Relaxed structures from a DFT study of interstitial Cu at the prismatic stacking fault on (11-20) in GaN (P63mc)

They can include metastable forms and reference structures, such as a clean host or a free molecule. Learned potentials proposed many of the starting structures, and made any amorphous part.

A guest at one site (CuGa120N120, charge +1), relaxed in r2SCAN:
241
Lattice="10.3685 0 0 0 11.0286 0 -2.5921 0 24.0629" pbc="T T T"
Ga 0.001 0.92 0.747
N 3.234 0.92 0.735
Ga 5.186 0.92 0.739
N 8.417 0.92 0.734
N 0.641 4.598 0.735
Ga 2.594 4.598 0.739
N 5.825 4.598 0.732
Ga 7.777 4.598 0.738
Ga 0.001 6.434 0.741
N 3.234 6.434 0.735
Ga 5.186 6.434 0.738
N 8.418 6.435 0.732
N 0.642 10.113 0.739
Ga 2.594 10.112 0.745
N 5.826 10.112 0.735
Ga 7.777 10.112 0.74
N 0.643 1.842 2.327
Ga 2.595 1.842 2.328
N 5.826 1.841 2.323
Ga 7.778 1.842 2.326
Ga 0.002 3.678 2.328
N 3.234 3.678 2.323
Ga 5.187 3.678 2.325
N 8.418 3.678 2.322
N 0.643 7.355 2.325
Ga 2.595 7.355 2.328
N 5.827 7.355 2.323
Ga 7.779 7.355 2.325
Ga 0.002 9.191 2.33
N 3.235 9.191 2.327
Ga 5.187 9.191 2.327
N 8.419 9.192 2.323
Ga 0.003 0.919 3.915
N 3.235 0.921 3.913
Ga 5.187 0.919 3.913
N 8.419 0.921 3.911
N 0.643 4.597 3.913
Ga 2.595 4.599 3.914
N 5.827 4.597 3.912
Ga 7.779 4.599 3.912
Ga 0.003 6.433 3.914
N 3.235 6.435 3.913
Ga 5.187 6.433 3.913
N 8.419 6.436 3.911
N 0.643 10.112 3.914
Ga 2.595 10.113 3.915
N 5.827 10.111 3.913
Ga 7.779 10.113 3.913
N 0.643 1.839 5.503
Ga 2.596 1.844 5.502
N 5.827 1.839 5.503
Ga 7.779 1.844 5.499
Ga 0.003 3.675 5.502
N 3.235 3.681 5.504
Ga 5.187 3.675 5.501
N 8.419 3.68 5.502
N 0.643 7.352 5.503
Ga 2.596 7.358 5.502
N 5.827 7.352 5.503
Ga 7.78 7.358 5.5
Ga 0.003 9.189 5.501
N 3.235 9.194 5.504
Ga 5.188 9.189 5.501
N 8.419 9.194 5.501
Ga 0 0.909 7.082
N 3.234 0.928 7.092
Ga 5.184 0.909 7.082
N 8.419 0.928 7.088
N 0.642 4.591 7.091
Ga 2.592 4.61 7.084
N 5.826 4.591 7.092
Ga 7.776 4.61 7.081
Ga 0 6.423 7.083
N 3.235 6.443 7.093
Ga 5.184 6.423 7.084
N 8.419 6.442 7.09
N 0.643 10.105 7.09
Ga 2.592 10.124 7.083
N 5.827 10.105 7.091
Ga 7.776 10.124 7.08
N 0.653 1.838 8.668
N 5.836 1.838 8.67
Ga 2.596 1.861 8.68
Ga 7.778 1.861 8.674
Ga 0.003 3.66 8.68
N 3.244 3.683 8.672
Ga 5.187 3.661 8.682
N 8.428 3.682 8.668
N 0.653 7.35 8.671
Ga 2.596 7.373 8.683
N 5.837 7.351 8.672
Ga 7.78 7.373 8.679
Ga 0.004 9.172 8.678
N 3.245 9.196 8.671
Ga 5.187 9.173 8.68
N 8.43 9.195 8.665
Ga 0.01 0.938 10.221
Ga 5.19 0.937 10.223
N 3.25 0.979 10.236
N 8.438 0.976 10.224
N 0.66 4.538 10.236
N 5.843 4.542 10.238
Ga 2.601 4.582 10.228
Ga 7.784 4.583 10.222
Ga 0.01 6.447 10.225
N 3.252 6.491 10.239
Ga 5.193 6.451 10.227
N 8.437 6.492 10.233
N 0.662 10.058 10.229
Ga 2.603 10.098 10.223
N 5.844 10.058 10.235
Ga 7.784 10.096 10.214
Ga 2.594 0.937 12.075
Ga 7.781 0.941 12.052
N 0.653 0.974 12.079
N 5.841 0.979 12.079
N 3.249 4.54 12.083
N 8.437 4.544 12.075
Ga 0.009 4.58 12.075
Ga 5.19 4.586 12.078
Ga 2.601 6.447 12.079
Ga 7.784 6.446 12.071
N 0.66 6.485 12.079
N 5.844 6.492 12.082
Ga 0.006 10.095 12.06
N 3.254 10.06 12.078
Ga 5.192 10.099 12.074
N 8.434 10.057 12.069
N 3.229 1.84 13.643
Ga 0.004 1.864 13.622
Ga 5.161 1.872 13.608
N 8.425 1.852 13.614
Ga 2.587 3.666 13.631
N 5.83 3.686 13.65
Ga 7.772 3.678 13.618
N 8.424 7.342 13.643
Ga -0.001 7.359 13.621
Ga 5.183 7.367 13.63
N 0.667 9.178 13.611
Ga 2.612 9.165 13.616
N 5.826 9.197 13.646
Ga 7.763 9.152 13.587
N 0.643 3.687 13.652
N 3.242 7.343 13.651
Ga 7.684 0.969 15.128
N 0.647 0.938 15.227
Ga 2.604 0.916 15.232
N 5.778 0.937 15.226
Ga -0.006 4.622 15.227
N 3.228 4.593 15.231
Ga 5.176 4.611 15.232
N 8.412 4.588 15.228
Ga 2.583 6.425 15.234
N 5.819 6.445 15.236
Ga 7.767 6.414 15.221
N 0.632 6.452 15.232
Ga 0.074 10.087 15.169
N 3.22 10.1 15.232
Ga 5.167 10.116 15.226
N 8.396 10.074 15.187
Cu -1.375 -0.001 16.837
N 3.221 1.844 16.83
Ga 0.075 1.921 16.83
Ga 5.171 1.857 16.831
N 8.395 1.894 16.829
N 0.654 3.73 16.83
Ga 2.61 3.696 16.832
N 5.813 3.691 16.83
Ga 7.76 3.722 16.832
N 3.217 7.341 16.831
Ga 5.158 7.331 16.832
N 8.413 7.31 16.83
Ga 0.001 7.35 16.832
Ga 7.685 9.067 16.829
N 0.646 9.189 16.83
Ga 2.606 9.184 16.832
N 5.778 9.186 16.83
N 0.646 0.931 18.435
Ga 2.606 0.925 18.435
N 5.778 0.93 18.436
N -1.957 4.595 18.436
Ga -0.004 4.611 18.441
N 3.228 4.599 18.432
Ga 5.178 4.6 18.436
N 0.632 6.446 18.432
Ga 2.585 6.435 18.435
N 5.819 6.438 18.428
Ga 7.769 6.425 18.447
N 3.221 10.107 18.432
Ga 5.171 10.105 18.441
Ga 7.686 0.982 18.538
N -1.974 10.079 18.479
Ga 0.076 10.075 18.498
Ga 0.002 1.846 20.036
N 3.218 1.844 20.028
Ga 5.159 1.853 20.049
N 0.632 3.683 20.021
Ga 2.585 3.684 20.028
N 5.819 3.681 20.023
Ga 7.77 3.697 20.042
N -1.956 7.346 20.03
Ga -0.003 7.341 20.039
N 3.231 7.348 20.022
Ga 5.181 7.348 20.029
Ga 2.612 9.184 20.043
N 5.815 9.191 20.026
N -1.954 1.858 20.058
N 0.657 9.174 20.061
Ga 7.762 9.17 20.07
N 0.634 0.921 21.617
Ga 2.586 0.921 21.626
N 5.821 0.923 21.616
Ga 7.772 0.92 21.648
N -1.953 4.6 21.624
Ga -0.001 4.596 21.626
N 3.229 4.596 21.614
Ga 5.18 4.6 21.624
N 0.639 6.431 21.62
Ga 2.592 6.433 21.623
N 5.823 6.435 21.615
Ga 7.774 6.432 21.633
N -1.954 10.112 21.628
Ga -0.002 10.113 21.642
N 3.232 10.114 21.62
Ga 5.182 10.114 21.628
N -1.952 1.842 23.217
Ga 0 1.842 23.218
N 3.23 1.84 23.206
Ga 5.182 1.842 23.216
N 0.64 3.676 23.207
Ga 2.592 3.678 23.212
N 5.823 3.678 23.205
Ga 7.775 3.678 23.218
N -1.951 7.356 23.21
Ga 0.001 7.353 23.216
N 3.232 7.355 23.205
Ga 5.184 7.355 23.212
N 0.641 9.19 23.215
Ga 2.593 9.191 23.216
N 5.824 9.192 23.207
Ga 7.776 9.19 23.226

A guest at one site (CuGa120N120, charge +1), relaxed in r2SCAN:
241
Lattice="10.3685 0 0 0 11.0286 0 -2.5921 0 24.0629" pbc="T T T"
Ga -0.002 0.916 0.716
N 3.232 0.915 0.714
Ga 5.185 0.916 0.715
N 8.415 0.918 0.726
N 0.64 4.594 0.724
Ga 2.592 4.597 0.706
N 5.825 4.596 0.718
Ga 7.778 4.596 0.716
Ga 0 6.431 0.72
N 3.233 6.431 0.722
Ga 5.186 6.433 0.717
N 8.416 6.432 0.728
N 0.639 10.109 0.728
Ga 2.591 10.108 0.715
N 5.824 10.11 0.726
Ga 7.777 10.109 0.721
N 0.637 1.835 2.316
Ga 2.587 1.838 2.283
N 5.818 1.837 2.316
Ga 7.771 1.837 2.306
Ga -0.002 3.672 2.303
N 3.23 3.674 2.304
Ga 5.182 3.673 2.29
N 8.417 3.672 2.312
N 0.639 7.351 2.318
Ga 2.59 7.354 2.3
N 5.824 7.355 2.313
Ga 7.776 7.354 2.31
Ga -0.004 9.186 2.309
N 3.231 9.186 2.309
Ga 5.184 9.19 2.306
N 8.413 9.19 2.319
Ga -0.025 0.903 3.883
N 3.23 0.9 3.872
Ga 5.186 0.91 3.896
N 8.402 0.914 3.903
N 0.631 4.594 3.905
Ga 2.577 4.617 3.861
N 5.842 4.612 3.869
Ga 7.797 4.603 3.889
Ga -0.003 6.438 3.903
N 3.229 6.441 3.902
Ga 5.181 6.444 3.894
N 8.416 6.44 3.91
N 0.635 10.104 3.91
Ga 2.586 10.09 3.89
N 5.817 10.102 3.912
Ga 7.769 10.103 3.905
Ga 2.501 1.774 5.392
Ga 5.263 3.71 5.432
N 0.594 1.826 5.497
N 5.831 1.825 5.498
Ga 7.791 1.833 5.497
Ga -0.014 3.679 5.491
N 3.21 3.71 5.454
N 8.404 3.681 5.502
N 0.635 7.346 5.507
N 5.816 7.337 5.503
Ga 2.586 7.363 5.486
Ga 7.77 7.352 5.499
Ga -0.006 9.184 5.497
N 3.228 9.193 5.499
Ga 5.181 9.172 5.493
N 8.413 9.188 5.502
Ga 5.254 0.826 7.096
Ga -0.015 0.893 7.097
N 3.211 0.868 7.098
N 8.405 0.919 7.1
Cu 3.814 2.756 7.087
N 0.595 4.596 7.1
N 5.828 4.589 7.1
Ga 7.786 4.61 7.096
Ga 2.5 4.726 7.093
Ga -0.029 6.447 7.097
Ga 5.183 6.426 7.098
N 8.401 6.449 7.102
N 3.229 6.481 7.102
N 0.628 10.091 7.101
Ga 2.573 10.074 7.098
N 5.839 10.05 7.101
Ga 7.792 10.098 7.097
N 0.605 1.826 8.697
N 5.84 1.821 8.695
Ga 7.79 1.849 8.707
Ga -0.013 3.665 8.714
N 3.222 3.711 8.736
N 8.416 3.682 8.69
N 0.646 7.344 8.688
N 5.828 7.336 8.693
Ga 2.588 7.379 8.721
Ga 7.772 7.368 8.71
Ga -0.004 9.168 8.711
N 3.239 9.195 8.696
Ga 5.183 9.156 8.715
N 8.424 9.19 8.693
Ga 2.504 1.808 8.817
Ga 5.255 3.687 8.77
Ga -0.019 0.919 10.276
Ga 5.197 0.922 10.266
N 3.255 0.956 10.289
N 8.42 0.968 10.262
N 0.652 4.541 10.26
Ga 2.587 4.605 10.295
N 5.866 4.558 10.292
Ga 7.807 4.588 10.271
Ga 0.006 6.456 10.264
N 3.249 6.501 10.269
Ga 5.192 6.463 10.275
N 8.435 6.494 10.261
N 0.655 10.048 10.26
N 5.836 10.044 10.26
Ga 2.596 10.072 10.276
Ga 7.778 10.085 10.262
Ga 2.594 0.915 12.137
Ga 7.778 0.926 12.119
N 0.654 0.968 12.107
N 5.838 0.969 12.106
N 8.439 4.545 12.111
Ga 0.009 4.586 12.122
N 3.254 4.55 12.119
Ga 5.194 4.595 12.136
N 0.66 6.493 12.105
Ga 2.601 6.462 12.128
N 5.843 6.5 12.113
Ga 7.785 6.454 12.118
N 3.248 10.039 12.113
N 8.431 10.048 12.103
Ga 0.004 10.085 12.119
Ga 5.19 10.088 12.119
N 3.242 1.833 13.675
N 8.425 1.832 13.669
Ga 0 1.855 13.662
Ga 5.186 1.856 13.662
N 0.652 3.678 13.671
Ga 2.594 3.656 13.667
N 5.837 3.679 13.676
Ga 7.78 3.656 13.663
N 8.428 7.349 13.674
Ga 0.002 7.37 13.665
N 3.245 7.35 13.683
Ga 5.188 7.375 13.672
N 0.65 9.192 13.675
Ga 2.592 9.169 13.674
N 5.836 9.196 13.676
Ga 7.779 9.171 13.665
N 0.641 0.926 15.25
Ga 2.59 0.907 15.267
N 5.825 0.927 15.251
Ga 7.775 0.907 15.261
Ga -0.001 4.605 15.262
N 3.234 4.586 15.255
Ga 5.184 4.606 15.266
N 8.418 4.586 15.251
N 0.642 6.438 15.252
Ga 2.591 6.418 15.267
N 5.827 6.439 15.255
Ga 7.776 6.42 15.263
Ga -0.002 10.122 15.263
N 3.233 10.104 15.256
Ga 5.183 10.123 15.264
N 8.417 10.103 15.252
Ga 0.002 1.841 16.843
N 3.235 1.836 16.843
Ga 5.188 1.841 16.845
N 8.419 1.835 16.84
N 0.643 3.677 16.84
Ga 2.595 3.671 16.846
N 5.828 3.677 16.843
Ga 7.78 3.672 16.844
N 3.235 7.35 16.843
N 8.419 7.35 16.841
Ga 0.003 7.355 16.844
Ga 5.188 7.355 16.847
N 0.642 9.191 16.84
Ga 2.595 9.186 16.847
N 5.827 9.192 16.841
Ga 7.779 9.186 16.844
N 0.643 0.918 18.429
Ga 2.595 0.916 18.433
N 5.827 0.918 18.431
Ga 7.779 0.916 18.431
N -1.949 4.594 18.431
Ga 0.003 4.596 18.43
N 3.236 4.595 18.431
Ga 5.188 4.597 18.433
N 0.643 6.433 18.43
Ga 2.595 6.431 18.434
N 5.828 6.433 18.433
Ga 7.78 6.431 18.432
N -1.949 10.108 18.431
Ga 0.003 10.11 18.431
N 3.235 10.108 18.432
Ga 5.188 10.111 18.433
N -1.949 1.838 20.019
Ga 0.003 1.838 20.016
N 3.235 1.838 20.02
Ga 5.188 1.838 20.019
N 0.643 3.674 20.017
Ga 2.595 3.674 20.018
N 5.828 3.674 20.02
Ga 7.78 3.674 20.018
N -1.949 7.352 20.021
Ga 0.003 7.353 20.018
N 3.236 7.353 20.021
Ga 5.188 7.353 20.021
N 0.643 9.189 20.019
Ga 2.595 9.188 20.02
N 5.827 9.189 20.021
Ga 7.779 9.188 20.019
N 0.643 0.916 21.605
Ga 2.595 0.917 21.605
N 5.827 0.917 21.61
Ga 7.778 0.917 21.605
N -1.95 4.595 21.609
Ga 0.002 4.596 21.602
N 3.235 4.596 21.607
Ga 5.187 4.596 21.606
N 0.643 6.431 21.608
Ga 2.595 6.432 21.606
N 5.827 6.432 21.611
Ga 7.779 6.432 21.607
N -1.95 10.109 21.61
Ga 0.002 10.109 21.604
N 3.235 10.109 21.61
Ga 5.187 10.109 21.608
N -1.951 1.838 23.198
Ga 0.001 1.837 23.185
N 3.234 1.838 23.198
Ga 5.186 1.838 23.193
N 0.642 3.673 23.192
Ga 2.594 3.674 23.188
N 5.826 3.674 23.198
Ga 7.777 3.674 23.192
N -1.951 7.352 23.2
Ga 0.001 7.352 23.191
N 3.234 7.353 23.199
Ga 5.186 7.352 23.195
N 0.641 9.188 23.197
Ga 2.594 9.189 23.194
N 5.825 9.189 23.201
Ga 7.777 9.188 23.194

A guest at one site (CuGa120N120, charge +1), relaxed in r2SCAN:
241
Lattice="10.3685 0 0 0 11.0286 0 -2.5921 0 24.0629" pbc="T T T"
Ga 0.002 0.918 0.714
N 3.234 0.919 0.716
Ga 5.187 0.919 0.714
N 8.418 0.919 0.72
N 0.642 4.596 0.721
Ga 2.594 4.597 0.712
N 5.826 4.597 0.721
Ga 7.779 4.597 0.716
Ga 0.002 6.433 0.718
N 3.234 6.434 0.722
Ga 5.187 6.434 0.717
N 8.418 6.434 0.722
N 0.642 10.11 0.719
Ga 2.594 10.111 0.711
N 5.827 10.111 0.718
Ga 7.779 10.11 0.715
N 0.64 1.839 2.309
Ga 2.592 1.841 2.296
N 5.824 1.841 2.309
Ga 7.777 1.84 2.303
Ga -0.001 3.676 2.303
N 3.232 3.678 2.307
Ga 5.186 3.677 2.304
N 8.416 3.677 2.312
N 0.641 7.353 2.315
Ga 2.594 7.357 2.304
N 5.825 7.355 2.313
Ga 7.778 7.355 2.306
Ga 0.001 9.19 2.303
N 3.234 9.192 2.305
Ga 5.187 9.192 2.302
N 8.417 9.191 2.311
Ga -0.003 0.916 3.889
N 3.231 0.923 3.891
Ga 5.185 0.921 3.89
N 8.414 0.921 3.901
N 0.637 4.595 3.903
Ga 2.588 4.606 3.878
N 5.821 4.599 3.901
Ga 7.773 4.601 3.892
Ga -0.001 6.433 3.897
N 3.232 6.44 3.908
Ga 5.186 6.436 3.897
N 8.416 6.436 3.904
N 0.639 10.108 3.901
Ga 2.592 10.114 3.882
N 5.824 10.113 3.898
Ga 7.777 10.112 3.894
N 0.633 1.837 5.489
N 5.819 1.846 5.489
Ga 7.771 1.843 5.482
Ga 2.584 1.852 5.458
Ga -0.019 3.669 5.476
N 3.228 3.689 5.48
Ga 5.185 3.682 5.484
N 8.405 3.682 5.492
N 0.644 7.346 5.502
Ga 2.594 7.367 5.485
N 5.824 7.354 5.497
Ga 7.779 7.358 5.487
Ga -0.003 9.185 5.483
N 3.233 9.198 5.482
Ga 5.188 9.194 5.482
N 8.415 9.193 5.493
N 3.237 0.945 7.045
Ga 2.532 4.598 7.013
Ga 2.579 10.154 7.029
Ga -0.019 0.897 7.058
Ga 5.189 0.913 7.062
N 8.407 0.928 7.079
N 0.611 4.58 7.093
N 5.815 4.592 7.088
Ga 7.771 4.611 7.072
Ga -0.005 6.428 7.08
Ga 5.206 6.442 7.087
N 8.419 6.442 7.086
N 3.231 6.463 7.123
N 0.633 10.096 7.08
N 5.827 10.114 7.072
Ga 7.773 10.12 7.071
Ga 2.573 1.78 8.631
N 3.249 9.322 8.634
N 0.638 1.81 8.654
N 5.835 1.814 8.671
Ga 7.779 1.839 8.681
Ga -0.039 3.622 8.663
N 3.234 3.624 8.672
Ga 5.246 3.633 8.684
N 8.4 3.675 8.663
N 0.634 7.35 8.689
N 5.872 7.389 8.664
Ga 7.811 7.377 8.682
Ga 2.543 7.562 8.695
Ga -0.014 9.194 8.69
Ga 5.194 9.207 8.67
N 8.424 9.21 8.674
Cu 3.431 5.445 9.192
Ga -0.001 0.93 10.241
N 8.431 0.979 10.244
N 5.843 4.574 10.234
Ga 7.788 4.578 10.241
N 8.455 6.474 10.243
N 0.664 10.056 10.244
N 5.831 10.066 10.242
Ga 7.776 10.103 10.24
Ga 5.187 0.948 10.253
N 3.233 1.053 10.268
N 0.583 4.392 10.302
Ga 0.028 6.421 10.252
Ga 5.298 6.622 10.319
Ga 2.602 10.118 10.254
N 3.371 6.934 10.357
Ga 2.396 3.945 10.513
Ga 2.605 6.429 12.043
Ga 2.585 0.92 12.137
Ga 7.781 0.935 12.099
N 0.648 0.98 12.091
N 5.838 0.982 12.093
N 3.244 4.496 12.108
N 8.401 4.53 12.104
Ga 5.212 4.577 12.075
N 0.661 6.445 12.082
Ga 7.814 6.437 12.116
N 5.878 6.476 12.134
Ga 0.001 10.091 12.095
N 3.251 10.074 12.09
Ga 5.194 10.1 12.1
N 8.429 10.052 12.085
Ga -0.052 4.57 12.156
N 3.236 7.314 13.638
Ga 0.017 7.362 13.643
N 0.656 9.186 13.644
Ga 2.601 9.151 13.634
Ga 7.779 9.167 13.645
Ga -0.008 1.846 13.659
N 3.237 1.834 13.676
N 8.419 1.831 13.661
Ga 5.182 1.855 13.655
Ga 7.757 3.649 13.666
N 0.646 3.67 13.68
Ga 2.588 3.65 13.713
N 5.815 3.683 13.655
N 8.444 7.347 13.663
Ga 5.181 7.369 13.664
N 5.832 9.191 13.653
N 0.638 0.915 15.241
N 5.822 0.923 15.24
N 8.411 4.584 15.244
N 0.641 6.435 15.237
Ga 2.59 6.422 15.249
N 5.827 6.44 15.246
Ga -0.001 10.109 15.244
N 3.232 10.086 15.229
Ga 5.183 10.117 15.249
N 8.417 10.095 15.235
Ga 2.588 0.891 15.261
Ga 7.773 0.899 15.252
Ga -0.008 4.603 15.268
N 3.235 4.591 15.263
Ga 5.185 4.608 15.256
Ga 7.777 6.421 15.253
Ga 0 1.833 16.837
N 3.232 1.829 16.833
Ga 5.186 1.837 16.837
N 8.417 1.831 16.829
N 0.641 3.671 16.837
N 5.825 3.674 16.831
Ga 7.777 3.668 16.841
N 3.234 7.346 16.829
N 8.419 7.347 16.831
Ga 0.003 7.352 16.835
Ga 5.187 7.354 16.84
N 0.642 9.187 16.826
Ga 2.595 9.181 16.833
N 5.826 9.191 16.828
Ga 7.78 9.184 16.833
Ga 2.593 3.666 16.852
N 0.642 0.915 18.422
Ga 2.594 0.912 18.429
N 5.827 0.917 18.422
Ga 7.779 0.913 18.425
N -1.95 4.591 18.424
Ga 0.002 4.593 18.43
N 3.235 4.592 18.429
Ga 5.188 4.594 18.428
N 0.642 6.43 18.421
Ga 2.595 6.429 18.426
N 5.827 6.431 18.424
Ga 7.78 6.429 18.426
N -1.95 10.105 18.419
Ga 0.003 10.106 18.422
N 3.235 10.104 18.418
Ga 5.188 10.108 18.424
N -1.949 1.836 20.011
Ga 0.003 1.836 20.013
N 3.235 1.836 20.013
Ga 5.188 1.836 20.014
N 0.643 3.672 20.015
Ga 2.596 3.672 20.019
N 5.827 3.673 20.014
Ga 7.78 3.672 20.016
N -1.949 7.35 20.012
Ga 0.004 7.351 20.013
N 3.235 7.35 20.012
Ga 5.188 7.351 20.015
N 0.643 9.187 20.009
Ga 2.596 9.187 20.012
N 5.827 9.188 20.011
Ga 7.78 9.187 20.012
N 0.643 0.916 21.601
Ga 2.596 0.916 21.602
N 5.827 0.917 21.603
Ga 7.78 0.916 21.601
N -1.949 4.595 21.603
Ga 0.003 4.595 21.603
N 3.236 4.595 21.605
Ga 5.188 4.595 21.603
N 0.643 6.431 21.603
Ga 2.596 6.431 21.603
N 5.828 6.432 21.604
Ga 7.78 6.431 21.603
N -1.949 10.108 21.601
Ga 0.004 10.108 21.599
N 3.235 10.108 21.601
Ga 5.188 10.109 21.601
N -1.95 1.838 23.192
Ga 0.003 1.838 23.187
N 3.235 1.839 23.192
Ga 5.187 1.838 23.19
N 0.643 3.675 23.193
Ga 2.596 3.675 23.192
N 5.827 3.675 23.194
Ga 7.779 3.675 23.191
N -1.949 7.352 23.194
Ga 0.003 7.353 23.19
N 3.235 7.353 23.194
Ga 5.188 7.353 23.191
N 0.643 9.189 23.19
Ga 2.596 9.189 23.189
N 5.827 9.189 23.193
Ga 7.779 9.189 23.189

A guest at one site (CuGa120N120, charge +1), relaxed in r2SCAN:
241
Lattice="10.3685 0 0 0 11.0286 0 -2.5921 0 24.0629" pbc="T T T"
Ga -0.001 0.919 0.734
N 3.231 0.919 0.733
Ga 5.184 0.919 0.734
N 8.415 0.919 0.734
N 0.639 4.595 0.736
Ga 2.592 4.596 0.737
N 5.823 4.596 0.736
Ga 7.776 4.596 0.736
Ga -0.001 6.432 0.734
N 3.231 6.433 0.736
Ga 5.184 6.433 0.736
N 8.415 6.432 0.734
N 0.639 10.111 0.732
Ga 2.592 10.111 0.735
N 5.823 10.111 0.734
Ga 7.776 10.111 0.733
N 0.639 1.837 2.325
Ga 2.591 1.839 2.322
N 5.823 1.838 2.325
Ga 7.776 1.838 2.323
Ga -0.001 3.674 2.325
N 3.231 3.675 2.327
Ga 5.184 3.675 2.325
N 8.415 3.675 2.326
N 0.639 7.352 2.324
Ga 2.591 7.353 2.324
N 5.823 7.352 2.326
Ga 7.775 7.352 2.323
Ga -0.001 9.188 2.318
N 3.231 9.189 2.324
Ga 5.183 9.189 2.321
N 8.415 9.189 2.321
Ga -0.001 0.916 3.911
N 3.231 0.919 3.913
Ga 5.183 0.916 3.91
N 8.415 0.917 3.916
N 0.638 4.592 3.918
Ga 2.591 4.596 3.913
N 5.823 4.593 3.918
Ga 7.775 4.594 3.914
Ga -0.002 6.428 3.908
N 3.23 6.433 3.915
Ga 5.183 6.429 3.911
N 8.414 6.431 3.914
N 0.639 10.108 3.908
Ga 2.591 10.11 3.91
N 5.822 10.108 3.913
Ga 7.774 10.109 3.906
N 0.638 1.833 5.507
Ga 2.591 1.841 5.497
N 5.823 1.834 5.506
Ga 7.775 1.839 5.502
Ga -0.001 3.669 5.504
N 3.23 3.678 5.509
Ga 5.183 3.671 5.503
N 8.414 3.675 5.511
N 0.636 7.345 5.504
N 5.82 7.347 5.508
Ga 7.773 7.349 5.499
Ga 2.589 7.353 5.5
Ga -0.003 9.182 5.485
N 3.228 9.19 5.506
Ga 5.181 9.184 5.496
N 8.413 9.187 5.499
Ga -0.006 0.91 7.088
N 3.23 0.928 7.091
Ga 5.181 0.909 7.084
N 8.413 0.922 7.099
N 0.635 4.574 7.107
Ga 2.586 4.604 7.088
N 5.821 4.583 7.102
Ga 7.772 4.596 7.092
Ga -0.008 6.407 7.076
N 3.226 6.439 7.097
Ga 5.176 6.415 7.085
N 8.41 6.431 7.096
N 0.638 10.107 7.074
Ga 2.588 10.124 7.081
N 5.815 10.1 7.093
Ga 7.764 10.12 7.068
Ga -0.009 9.166 8.624
N 0.64 1.802 8.698
N 5.847 1.835 8.674
Ga 7.79 1.85 8.693
Ga 2.585 1.857 8.672
Ga 0.004 3.638 8.703
N 3.236 3.679 8.684
Ga 5.183 3.655 8.692
N 8.428 3.674 8.692
N 0.64 7.35 8.66
N 5.822 7.347 8.676
Ga 2.585 7.371 8.682
Ga 7.764 7.362 8.677
N 3.219 9.199 8.682
Ga 5.16 9.165 8.671
N 8.418 9.186 8.656
Ga 5.218 0.924 10.22
N 3.282 0.963 10.203
N 0.654 4.561 10.247
Ga 2.597 4.588 10.237
Ga 7.774 4.579 10.242
Ga -0.012 6.436 10.2
N 3.242 6.498 10.244
Ga 5.185 6.451 10.237
N 8.42 6.497 10.246
N 0.648 10.012 10.229
N 5.804 10.046 10.232
Ga 7.72 10.086 10.181
Ga 0.009 0.916 10.294
N 8.433 0.933 10.254
N 5.832 4.539 10.252
Ga 2.616 10.093 10.262
Ga -0.2 9.462 11.824
Ga 2.701 1.109 12.017
N 0.775 1.422 11.98
N 8.355 9.908 12.034
Ga 7.8 0.908 12.084
N 5.858 0.962 12.094
N 8.436 4.543 12.093
Ga 0.006 4.606 12.083
N 3.235 4.553 12.095
Ga 5.18 4.59 12.097
Ga 7.771 6.446 12.095
Ga 2.591 6.464 12.084
N 5.835 6.495 12.093
N 0.636 6.569 12.069
N 3.247 10.09 12.103
Ga 5.191 10.094 12.096
Cu 0.835 10.961 13.145
N 8.406 1.838 13.648
Ga -0.053 2.05 13.642
Ga 7.758 3.681 13.647
N 3.276 1.877 13.673
Ga 5.215 1.865 13.655
Ga 2.598 3.694 13.667
N 5.827 3.698 13.663
N 0.653 3.81 13.703
Ga -0.024 7.297 13.705
N 3.238 7.33 13.665
N 8.41 7.326 13.682
Ga 5.182 7.355 13.656
N 0.638 9.14 13.665
Ga 2.65 9.149 13.652
Ga 7.733 9.138 13.673
N 5.804 9.191 13.673
Ga 2.61 0.93 15.25
N 0.635 0.951 15.213
N 3.219 10.108 15.249
N 8.383 10.096 15.244
N 5.823 0.93 15.251
Ga 7.767 0.915 15.256
Ga -0.017 4.642 15.308
N 3.23 4.601 15.265
Ga 5.177 4.608 15.265
N 8.405 4.584 15.257
Ga 2.593 6.429 15.274
N 5.811 6.444 15.258
Ga 7.753 6.413 15.279
N 0.641 6.461 15.292
Ga -0.065 10.114 15.323
Ga 5.174 10.127 15.265
N 3.228 1.841 16.839
Ga 5.182 1.845 16.849
N 8.416 1.833 16.834
N 5.819 3.681 16.844
N 3.223 7.362 16.848
N 8.406 7.354 16.847
N 5.808 9.198 16.844
Ga -0.002 1.855 16.852
N 0.637 3.686 16.855
Ga 2.592 3.681 16.855
Ga 7.769 3.672 16.854
Ga -0.012 7.368 16.878
Ga 5.174 7.359 16.855
N 0.631 9.205 16.857
Ga 2.589 9.198 16.853
Ga 7.753 9.185 16.861
N 0.636 0.927 18.429
Ga 2.589 0.924 18.44
N 5.82 0.924 18.433
Ga 7.771 0.921 18.44
N -1.957 4.596 18.436
N 3.228 4.6 18.439
Ga 5.18 4.6 18.443
N 0.635 6.439 18.445
Ga 2.588 6.437 18.447
N 5.818 6.437 18.436
Ga 7.769 6.432 18.448
N -1.959 10.111 18.433
N 3.224 10.115 18.436
Ga 5.177 10.117 18.445
Ga -0.005 4.601 18.455
Ga -0.008 10.122 18.459
N -1.955 1.84 20.022
Ga -0.003 1.845 20.032
N 3.229 1.842 20.024
Ga 5.182 1.842 20.031
N 0.638 3.679 20.032
Ga 2.591 3.679 20.034
N 5.821 3.679 20.026
Ga 7.773 3.677 20.033
N -1.957 7.355 20.028
Ga -0.004 7.357 20.041
N 3.228 7.357 20.028
Ga 5.18 7.356 20.033
N 0.636 9.194 20.029
Ga 2.589 9.194 20.033
N 5.819 9.193 20.025
Ga 7.771 9.192 20.033
N 0.638 0.921 21.614
Ga 2.591 0.921 21.62
N 5.822 0.921 21.615
Ga 7.774 0.921 21.619
N -1.954 4.597 21.617
Ga -0.002 4.598 21.626
N 3.23 4.598 21.619
Ga 5.183 4.598 21.622
N 0.638 6.435 21.621
Ga 2.591 6.435 21.623
N 5.822 6.435 21.617
Ga 7.774 6.434 21.623
N -1.955 10.112 21.615
Ga -0.002 10.114 21.625
N 3.23 10.113 21.617
Ga 5.182 10.113 21.621
N -1.953 1.84 23.205
Ga -0.001 1.84 23.209
N 3.231 1.84 23.206
Ga 5.183 1.84 23.209
N 0.639 3.677 23.209
Ga 2.592 3.677 23.211
N 5.823 3.677 23.207
Ga 7.775 3.676 23.21
N -1.954 7.354 23.207
Ga -0.001 7.355 23.213
N 3.231 7.355 23.208
Ga 5.183 7.354 23.21
N 0.639 9.191 23.208
Ga 2.591 9.191 23.209
N 5.823 9.191 23.205
Ga 7.775 9.191 23.208
